Relaxed structures: P2/c ZnWO4(110) on P3121 AlAsO4(01-12)

2 cells of ZnWO4(110) on 1 of AlAsO4(01-12), with [001] along [2-1-10]; the film is strained by +1.0% and −4.0% in the plane and +2.6% along its normal. The learned potential PET-MAD placed the film on the substrate, for up to three pairs of terminations. DFT then relaxed up to 6 Å on each side of the interface, with the rest of the substrate held and the rest of the film rigid, and the same atoms of each slab alone.

The interface (18 Al, 18 As, 152 O, 20 W and 20 Zn atoms), relaxed in r2SCAN+rVV10:
228
Lattice="4.9585 0 0 0 14.1191 0 0 0 53.76" pbc="T T F"
O 3.459 9.316 7.192
O 2.095 3.025 7.658
O 4.76 0.698 8.098
O 4.281 5.431 8.086
O 1.508 7.55 8.11
As 3.171 4.163 8.493
As 2.613 8.801 8.466
Al 0.727 2.214 8.576
O 2.534 13.107 8.642
Al 0.78 6.212 8.95
O 0.008 12.183 8.954
As 4.095 13.603 9.05
O 4.285 3.105 9.194
O 1.782 10.094 9.283
O 1.953 4.907 9.357
Al 1.63 11.778 9.376
O 3.569 8.296 9.815
O 1.459 1.613 10.045
O 0.967 6.855 10.6
O 3.972 13.967 10.705
O 1.796 12.07 11.345
Al 3.614 8.933 11.428
O 4.242 5.036 11.514
As 1.125 1.987 11.643
O 4.547 10.475 11.752
Al 2.819 13.523 11.941
O 1.927 3.401 12.021
As 0.222 6.349 11.989
O 4.486 2.2 12.082
O 2.071 9.417 12.142
Al 3.6 3.691 12.379
O 4.238 7.649 12.446
As 1.114 10.758 12.37
O 1.722 0.654 12.461
O 1.236 5.972 13.283
O 3.72 13.052 13.357
O 1.241 11.162 14.002
O 3.716 4.123 14.075
O 1.759 2.447 14.913
O 4.201 9.442 14.897
Al 1.12 6.404 14.979
As 3.593 13.457 14.989
O 4.437 0.767 15.284
O 2.001 7.886 15.306
As 2.731 3.742 15.383
Al 0.239 10.801 15.383
O 4.437 6.716 15.483
O 2.001 13.716 15.461
Al 1.12 1.079 15.787
As 3.593 8.146 15.778
O 1.759 5.036 15.854
O 4.201 12.161 15.87
O 3.716 3.36 16.691
O 1.241 10.44 16.765
O 3.72 8.55 17.41
O 1.236 1.511 17.484
O 1.722 6.83 18.306
O 4.238 13.954 18.321
Al 3.6 3.792 18.388
As 1.114 10.845 18.397
O 4.48 5.274 18.714
O 1.958 12.274 18.692
As 0.252 1.13 18.792
Al 2.718 8.189 18.792
O 1.958 4.104 18.891
O 4.48 11.104 18.869
As 1.114 5.533 19.187
Al 3.6 12.586 19.196
O 4.238 2.424 19.262
O 1.722 9.549 19.278
O 1.236 0.748 20.1
O 3.72 7.828 20.174
O 1.241 5.938 20.818
O 3.716 13.018 20.892
O 1.798 11.344 21.693
Al 1.168 1.156 21.815
O 4.23 4.189 21.825
As 3.56 8.233 21.789
O 4.398 9.66 22.07
O 2.063 2.622 22.193
Al 0.229 5.607 22.22
O 1.964 8.484 22.219
As 2.775 12.61 22.211
O 4.501 1.48 22.37
Al 1.095 9.979 22.512
As 3.64 2.884 22.69
O 4.144 6.943 22.669
O 1.809 13.897 22.677
O 3.82 12.215 23.464
O 1.151 5.336 23.665
O 1.241 10.415 24.188
O 3.722 3.245 24.335
O 1.775 1.417 25.201
O 4.384 8.646 25.172
Al 3.752 12.527 25.193
As 1.043 5.586 25.32
O 2.069 12.802 25.544
As 0.439 9.932 25.568
Al 2.656 2.849 25.668
O 1.994 6.907 25.691
O 4.602 13.965 25.742
O 1.507 4.132 25.994
O 4.489 5.937 25.965
As 1.28 0.07 26.081
O 4.386 11.164 26.128
Al 3.578 7.45 26.156
O 1.613 9.469 26.65
O 3.36 2.702 27.295
O 1.585 0.326 27.694
O 3.414 8.137 27.808
O 2.079 11.504 28.254
O 2.204 5.077 28.5
W 2.459 9.789 28.51
W 2.601 3.385 28.806
Zn 2.565 13.275 28.795
Zn 2.946 6.758 29.065
O 1.116 2.54 29.205
O 1.101 9.091 29.348
O 4.377 12.902 29.42
O 4.639 5.877 29.531
O 3.589 10.006 29.867
O 3.606 3.26 30.271
O 1.772 13.911 30.553
O 1.898 6.878 30.699
Zn 0.31 2.399 31.036
W 0.204 13.013 30.986
Zn 0.191 9.53 31.052
W 0.307 5.919 31.168
O 0.958 11.384 31.258
O 4.305 0.693 31.405
O 1.091 4.313 31.37
O 4.335 7.778 31.447
O 3.6 12.621 32.12
O 1.999 1.942 32.193
O 3.697 5.573 32.21
O 2.034 9.098 32.225
W 2.734 0.331 32.515
Zn 2.728 3.864 32.496
W 2.761 7.48 32.5
Zn 2.615 10.986 32.499
O 1.206 6.528 33.007
O 1.179 13.53 32.961
O 4.454 2.979 33.156
O 4.451 10.076 33.153
O 3.482 0.499 34.117
O 3.482 7.559 34.117
O 1.786 4.049 34.298
O 1.786 11.108 34.298
W 0.223 3.125 34.768
Zn 0.271 6.665 34.799
W 0.223 10.185 34.768
Zn 0.271 13.724 34.799
O 0.987 1.521 35.037
O 0.987 8.581 35.037
O 4.282 4.959 35.099
O 4.282 12.019 35.099
O 3.615 2.777 35.87
O 1.954 6.21 35.929
O 3.615 9.837 35.87
O 1.954 13.27 35.929
Zn 2.672 1.067 36.171
W 2.721 4.608 36.204
Zn 2.672 8.126 36.171
W 2.721 11.668 36.204
O 1.155 3.685 36.668
O 1.155 10.744 36.668
O 4.418 0.177 36.857
O 4.418 7.237 36.857
O 3.458 4.724 37.817
O 3.458 11.783 37.817
O 1.762 1.213 37.998
O 1.762 8.273 37.998
W 0.2 0.29 38.468
Zn 0.248 3.829 38.498
W 0.2 7.349 38.468
Zn 0.248 10.889 38.498
O 0.964 5.745 38.737
O 0.964 12.805 38.737
O 4.259 2.124 38.799
O 4.259 9.183 38.799
O 1.931 3.375 39.628
O 3.592 7.001 39.57
O 1.931 10.434 39.628
O 3.592 14.061 39.57
W 2.698 1.773 39.904
Zn 2.648 5.291 39.871
W 2.698 8.832 39.904
Zn 2.648 12.35 39.871
O 1.132 0.849 40.368
O 1.132 7.909 40.368
O 4.394 4.401 40.556
O 4.394 11.461 40.556
O 3.449 1.898 41.506
O 3.449 8.958 41.506
O 1.735 5.457 41.703
O 1.735 12.516 41.703
Zn 0.255 1 42.229
W 0.178 4.551 42.156
Zn 0.255 8.06 42.229
W 0.178 11.61 42.156
O 0.955 2.95 42.421
O 0.955 10.009 42.421
O 4.255 6.357 42.546
O 4.255 13.417 42.546
O 1.954 0.522 43.294
O 3.564 4.181 43.26
O 1.954 7.581 43.294
O 3.564 11.241 43.26
Zn 2.728 2.411 43.465
Zn 2.728 9.471 43.465
W 2.663 5.965 43.645
W 2.663 13.025 43.645
O 1.079 5.09 44.145
O 1.079 12.15 44.145
O 4.511 1.674 44.201
O 4.511 8.734 44.201
O 2.08 2.302 45.337
O 3.317 6.085 45.268
O 2.08 9.362 45.337
O 3.317 13.145 45.268
W 0.411 1.947 45.739
W 0.411 9.006 45.739
Zn 0.087 5.435 45.909
Zn 0.087 12.494 45.909
O 0.399 0.331 46.546
O 4.841 3.519 46.48
O 0.399 7.39 46.546
O 4.841 10.579 46.48

The strained slab of P2/c ZnWO4(110) alone (80 O, 20 W and 20 Zn atoms), relaxed in r2SCAN+rVV10:
120
Lattice="4.9585 0 0 0 14.1191 0 0 0 32" pbc="T T F"
O 3.034 1.356 6.846
O 2.515 4.539 6.768
O 3.034 8.415 6.846
O 2.515 11.598 6.769
Zn 2.81 6.499 7.429
Zn 2.81 13.559 7.429
W 2.5 2.928 7.589
W 2.5 9.987 7.589
O 0.831 2.572 8.002
O 0.831 9.631 8.002
O 4.537 5.848 8.079
O 4.537 12.907 8.079
O 3.356 3.208 9.125
O 3.356 10.268 9.125
O 1.823 6.857 9.202
O 1.823 13.916 9.202
W 0.239 5.969 9.702
W 0.239 13.029 9.702
Zn 0.179 2.464 9.874
Zn 0.179 9.524 9.874
O 0.957 4.354 10.031
O 0.957 11.413 10.031
O 4.29 0.702 10.071
O 4.29 7.761 10.071
O 3.613 5.582 10.802
O 3.613 12.641 10.802
O 1.944 1.935 10.922
O 1.944 8.995 10.922
Zn 2.649 3.884 11.114
Zn 2.649 10.944 11.114
W 2.726 0.336 11.178
W 2.726 7.396 11.178
O 1.167 6.481 11.629
O 1.167 13.54 11.629
O 4.409 2.977 11.833
O 4.409 10.036 11.833
O 3.469 0.483 12.781
O 3.469 7.542 12.781
O 1.773 4.032 12.962
O 1.773 11.091 12.962
W 0.21 3.108 13.432
W 0.21 10.168 13.432
Zn 0.258 6.648 13.463
Zn 0.258 13.707 13.463
O 0.974 1.504 13.701
O 0.974 8.564 13.701
O 4.27 4.942 13.763
O 4.27 12.002 13.763
O 3.603 2.76 14.534
O 3.603 9.82 14.534
O 1.942 6.193 14.593
O 1.942 13.253 14.593
Zn 2.659 1.05 14.835
Zn 2.659 8.109 14.835
W 2.708 4.591 14.868
W 2.708 11.651 14.868
O 1.142 3.668 15.332
O 1.142 10.727 15.332
O 4.405 0.16 15.521
O 4.405 7.22 15.521
O 3.445 4.707 16.48
O 3.445 11.766 16.48
O 1.749 1.196 16.662
O 1.749 8.256 16.662
W 0.187 0.273 17.132
W 0.187 7.332 17.132
Zn 0.235 3.812 17.162
Zn 0.235 10.872 17.162
O 0.951 5.728 17.401
O 0.951 12.788 17.401
O 4.246 2.107 17.463
O 4.246 9.166 17.463
O 3.579 6.984 18.234
O 3.579 14.044 18.234
O 1.918 3.358 18.292
O 1.918 10.418 18.292
Zn 2.636 5.274 18.535
Zn 2.636 12.333 18.535
W 2.685 1.756 18.568
W 2.685 8.815 18.568
O 1.119 0.832 19.032
O 1.119 7.892 19.032
O 4.381 4.384 19.22
O 4.381 11.444 19.22
O 3.436 1.881 20.17
O 3.436 8.941 20.17
O 1.723 5.44 20.367
O 1.723 12.499 20.367
W 0.165 4.534 20.82
W 0.165 11.593 20.82
Zn 0.242 0.983 20.893
Zn 0.242 8.043 20.893
O 0.942 2.933 21.085
O 0.942 9.993 21.085
O 4.242 6.34 21.21
O 4.242 13.4 21.21
O 3.551 4.164 21.924
O 3.551 11.224 21.924
O 1.941 0.505 21.958
O 1.941 7.564 21.958
Zn 2.715 2.394 22.129
Zn 2.715 9.454 22.129
W 2.651 5.948 22.308
W 2.651 13.008 22.308
O 1.066 5.073 22.809
O 1.066 12.133 22.809
O 4.499 1.657 22.865
O 4.499 8.717 22.865
O 3.305 6.068 23.932
O 3.305 13.128 23.932
O 2.067 2.285 24
O 2.067 9.345 24
W 0.399 1.93 24.403
W 0.399 8.989 24.403
Zn 0.075 5.418 24.573
Zn 0.075 12.477 24.573
O 4.828 3.502 25.144
O 4.828 10.562 25.144
O 0.386 0.314 25.21
O 0.386 7.373 25.21

The interface (18 Al, 18 As, 152 O, 20 W and 20 Zn atoms), relaxed in r2SCAN+rVV10:
228
Lattice="4.9585 0 0 0 14.1191 0 0 0 53.76" pbc="T T F"
O 3.459 9.316 6.946
O 2.095 3.025 7.412
O 4.281 5.431 7.84
O 4.76 0.698 7.851
O 1.508 7.55 7.864
As 3.171 4.163 8.247
As 2.613 8.801 8.219
Al 0.727 2.214 8.33
O 2.534 13.107 8.396
Al 0.78 6.212 8.704
O 0.008 12.183 8.708
As 4.095 13.603 8.804
O 4.285 3.105 8.948
O 1.782 10.094 9.037
O 1.953 4.907 9.111
Al 1.63 11.778 9.129
O 3.569 8.296 9.569
O 1.459 1.613 9.799
O 0.967 6.855 10.354
O 3.972 13.967 10.459
O 1.796 12.07 11.098
Al 3.614 8.933 11.182
O 4.242 5.036 11.268
As 1.125 1.987 11.397
O 4.547 10.475 11.506
As 0.222 6.349 11.743
Al 2.819 13.523 11.695
O 4.486 2.2 11.836
O 1.927 3.401 11.775
O 2.071 9.417 11.896
Al 3.6 3.691 12.133
As 1.114 10.758 12.124
O 1.722 0.654 12.215
O 4.238 7.649 12.2
O 1.236 5.972 13.037
O 3.72 13.052 13.111
O 3.716 4.123 13.829
O 1.241 11.162 13.755
O 1.759 2.447 14.666
Al 1.12 6.404 14.733
O 4.201 9.442 14.651
As 3.593 13.457 14.742
O 4.437 0.767 15.038
As 2.731 3.742 15.137
O 2.001 7.886 15.06
Al 0.239 10.801 15.137
O 4.437 6.716 15.237
O 2.001 13.716 15.215
Al 1.12 1.079 15.541
As 3.593 8.146 15.532
O 1.759 5.036 15.608
O 4.201 12.161 15.623
O 3.716 3.36 16.445
O 1.241 10.44 16.519
O 1.236 1.511 17.238
O 3.72 8.55 17.164
Al 3.6 3.792 18.142
O 1.722 6.83 18.059
O 4.238 13.954 18.075
As 1.114 10.845 18.151
O 1.958 12.274 18.446
As 0.252 1.13 18.546
O 4.48 5.274 18.468
Al 2.718 8.189 18.546
O 1.958 4.104 18.645
O 4.48 11.104 18.623
As 1.114 5.533 18.94
Al 3.6 12.586 18.95
O 4.238 2.424 19.016
O 1.722 9.549 19.032
O 1.236 0.748 19.854
O 3.72 7.828 19.927
O 1.241 5.938 20.572
O 3.716 13.018 20.646
Al 1.157 1.194 21.543
O 4.278 4.2 21.62
As 3.685 8.24 21.567
O 1.739 11.326 21.61
O 2.058 2.651 21.895
O 4.563 9.635 21.885
As 2.734 12.631 21.947
O 4.472 1.474 22.031
Al 0.349 5.557 22.013
O 2.138 8.521 22.157
As 3.634 2.879 22.418
O 4.331 6.963 22.439
O 1.805 13.948 22.427
Al 1.19 9.95 22.566
O 1.644 5.245 23.179
O 3.705 12.221 23.247
O 3.768 3.131 24.056
O 1.238 10.34 24.316
As 1.414 5.537 24.818
O 4.71 5.793 24.88
Al 3.457 12.724 24.894
O 4.339 0.125 25.071
O 4.133 8.863 25.052
O 1.673 1.648 25.19
O 2.22 6.937 25.318
O 1.81 13.024 25.395
Al 3.934 7.21 25.517
Al 2.909 2.887 25.565
As 0.161 10.119 25.608
As 0.913 0.285 25.698
O 1.858 4.293 25.818
O 4.133 11.464 25.869
O 3.95 2.66 26.868
O 4.862 7.134 27.066
O 0.77 9.843 27.148
O 0.677 0.275 27.402
O 2.996 5.822 28.345
O 3.227 12.999 28.333
Zn 4.217 3.529 28.414
Zn 4.623 10.345 28.717
W 4.472 6.816 28.762
W 4.64 13.932 28.915
O 0.442 4.984 29.042
O 3.776 8.464 29.088
O 0.636 12.062 29.1
O 3.886 1.37 29.258
O 2.733 3.691 29.842
O 1.163 7.18 29.763
O 2.904 10.755 29.792
O 1.32 0.093 29.99
W 2.031 5.333 30.14
W 2.185 12.376 30.187
Zn 2.212 1.803 30.341
Zn 2.211 8.819 30.276
O 3.588 6.264 30.687
O 3.789 13.266 30.722
O 0.464 2.681 30.939
O 0.467 9.727 30.866
O 1.333 5.217 31.77
O 1.487 12.176 31.801
O 3.124 8.691 32.045
O 3.129 1.608 32.071
W 4.681 2.565 32.523
Zn 4.574 6.087 32.469
W 4.7 9.604 32.489
Zn 4.662 13.127 32.544
O 0.632 0.708 32.842
O 3.89 4.17 32.755
O 0.627 7.776 32.822
O 3.952 11.216 32.762
O 1.291 2.895 33.609
O 1.291 9.955 33.609
O 2.952 6.522 33.668
O 2.952 13.581 33.668
W 2.185 1.064 33.943
Zn 2.234 4.606 33.91
W 2.185 8.124 33.943
Zn 2.234 11.665 33.91
O 3.751 1.988 34.407
O 3.751 9.047 34.407
O 0.489 5.495 34.596
O 0.489 12.555 34.596
O 1.448 0.949 35.556
O 1.448 8.008 35.556
O 3.144 4.459 35.737
O 3.144 11.519 35.737
Zn 4.659 1.843 36.237
W 4.707 5.383 36.207
Zn 4.659 8.903 36.237
W 4.707 12.442 36.207
O 0.648 3.549 36.538
O 3.943 6.987 36.476
O 0.648 10.608 36.538
O 3.943 14.046 36.476
O 1.315 5.731 37.309
O 1.315 12.79 37.309
O 2.976 2.298 37.367
O 2.976 9.357 37.367
Zn 2.258 0.382 37.61
W 2.209 3.9 37.643
Zn 2.258 7.441 37.61
W 2.209 10.959 37.643
O 3.775 4.823 38.106
O 3.775 11.883 38.106
O 0.513 1.271 38.295
O 0.513 8.331 38.295
O 1.472 3.784 39.255
O 1.472 10.844 39.255
O 3.168 0.235 39.436
O 3.168 7.295 39.436
W 4.73 1.159 39.906
Zn 4.683 4.679 39.936
W 4.73 8.218 39.906
Zn 4.683 11.738 39.936
O 3.967 2.763 40.175
O 0.671 6.384 40.237
O 3.967 9.822 40.175
O 0.671 13.444 40.237
O 1.336 1.506 40.994
O 1.336 8.565 40.994
O 3.002 5.136 41.062
O 3.002 12.196 41.062
Zn 2.293 3.212 41.35
W 2.235 6.74 41.312
Zn 2.293 10.272 41.35
W 2.235 13.8 41.312
O 3.798 0.606 41.797
O 3.798 7.666 41.797
O 0.588 4.064 42.081
O 0.588 11.124 42.081
O 1.504 6.629 42.932
O 1.504 13.689 42.932
O 3.253 3.042 43.094
O 3.253 10.102 43.094
Zn 4.615 0.514 43.612
Zn 4.615 7.574 43.612
W 4.78 3.874 43.685
W 4.78 10.933 43.685
O 4.19 5.601 43.971
O 4.19 12.66 43.971
O 0.698 2.104 44.066
O 0.698 9.164 44.066
Zn 2.367 5.951 44.654
Zn 2.367 13.01 44.654
O 1.426 4.301 44.828
O 1.426 11.361 44.828
O 2.983 0.745 44.867
O 2.983 7.805 44.867
W 2.288 2.453 45.267
W 2.288 9.512 45.267
O 3.817 3.389 45.517
O 3.817 10.448 45.517
O 1.638 2.205 46.806
O 1.638 9.264 46.806

The strained slab of P2/c ZnWO4(110) alone (80 O, 20 W and 20 Zn atoms), relaxed in r2SCAN+rVV10:
120
Lattice="4.9585 0 0 0 14.1191 0 0 0 33.6" pbc="T T F"
O 0.324 0.002 6.914
O 0.324 7.062 6.914
O 3.097 5.893 8.198
O 3.096 12.953 8.198
W 4.63 6.821 8.454
W 4.63 13.88 8.454
O 3.946 1.473 8.846
O 3.946 8.533 8.846
O 0.537 4.983 8.898
O 0.537 12.042 8.898
Zn 4.552 3.33 9.057
Zn 4.553 10.389 9.057
O 1.268 0.118 9.658
O 2.732 3.687 9.75
O 1.268 7.178 9.658
O 2.732 10.746 9.75
W 2.143 5.414 10.039
W 2.143 12.473 10.039
Zn 2.307 1.713 10.109
Zn 2.307 8.772 10.109
O 3.672 6.242 10.621
O 3.672 13.302 10.621
O 0.46 2.66 10.795
O 0.46 9.719 10.795
O 1.376 5.213 11.643
O 1.376 12.273 11.643
O 3.124 1.617 11.927
O 3.124 8.676 11.927
W 4.684 2.545 12.412
Zn 4.63 6.074 12.369
W 4.684 9.605 12.412
Zn 4.63 13.133 12.369
O 0.628 0.715 12.727
O 3.915 4.151 12.655
O 0.628 7.774 12.726
O 3.915 11.21 12.655
O 1.293 2.896 13.487
O 2.954 6.523 13.546
O 1.293 9.956 13.487
O 2.954 13.582 13.546
W 2.187 1.065 13.822
Zn 2.236 4.607 13.788
W 2.187 8.125 13.822
Zn 2.236 11.666 13.788
O 3.753 1.989 14.285
O 3.753 9.048 14.285
O 0.491 5.497 14.474
O 0.491 12.556 14.474
O 1.45 0.95 15.434
O 1.45 8.009 15.434
O 3.146 4.46 15.615
O 3.146 11.52 15.615
Zn 4.661 1.844 16.115
W 4.708 5.384 16.085
Zn 4.661 8.904 16.115
W 4.708 12.443 16.085
O 0.649 3.55 16.416
O 3.945 6.988 16.354
O 0.649 10.609 16.416
O 3.945 14.047 16.354
O 2.977 2.299 17.245
O 1.316 5.732 17.187
O 2.977 9.358 17.245
O 1.316 12.791 17.187
Zn 2.26 0.383 17.488
W 2.211 3.901 17.521
Zn 2.26 7.442 17.488
W 2.211 10.96 17.521
O 3.777 4.824 17.985
O 3.777 11.884 17.985
O 0.514 1.272 18.174
O 0.514 8.332 18.174
O 1.474 3.785 19.133
O 1.474 10.845 19.133
O 3.17 0.236 19.314
O 3.17 7.296 19.314
W 4.732 1.159 19.784
Zn 4.684 4.68 19.815
W 4.732 8.219 19.784
Zn 4.684 11.739 19.815
O 3.968 2.764 20.053
O 0.673 6.385 20.116
O 3.968 9.823 20.053
O 0.673 13.445 20.116
O 1.338 1.507 20.872
O 3.004 5.137 20.94
O 1.338 8.566 20.872
O 3.004 12.197 20.94
Zn 2.295 3.213 21.228
W 2.236 6.741 21.19
Zn 2.295 10.273 21.228
W 2.236 13.801 21.19
O 3.799 0.607 21.676
O 3.799 7.667 21.676
O 0.59 4.065 21.959
O 0.59 11.125 21.959
O 1.505 6.63 22.81
O 1.505 13.69 22.81
O 3.254 3.043 22.972
O 3.254 10.103 22.972
Zn 4.616 0.515 23.491
Zn 4.616 7.575 23.491
W 4.781 3.875 23.564
W 4.781 10.934 23.564
O 4.192 5.601 23.849
O 4.192 12.661 23.849
O 0.7 2.105 23.945
O 0.7 9.165 23.945
Zn 2.369 5.952 24.533
Zn 2.369 13.011 24.533
O 2.985 0.746 24.745
O 1.428 4.303 24.706
O 2.985 7.806 24.745
O 1.428 11.362 24.706
W 2.29 2.454 25.145
W 2.29 9.513 25.145
O 3.819 3.39 25.395
O 3.819 10.449 25.395
O 1.64 2.206 26.685
O 1.64 9.265 26.685
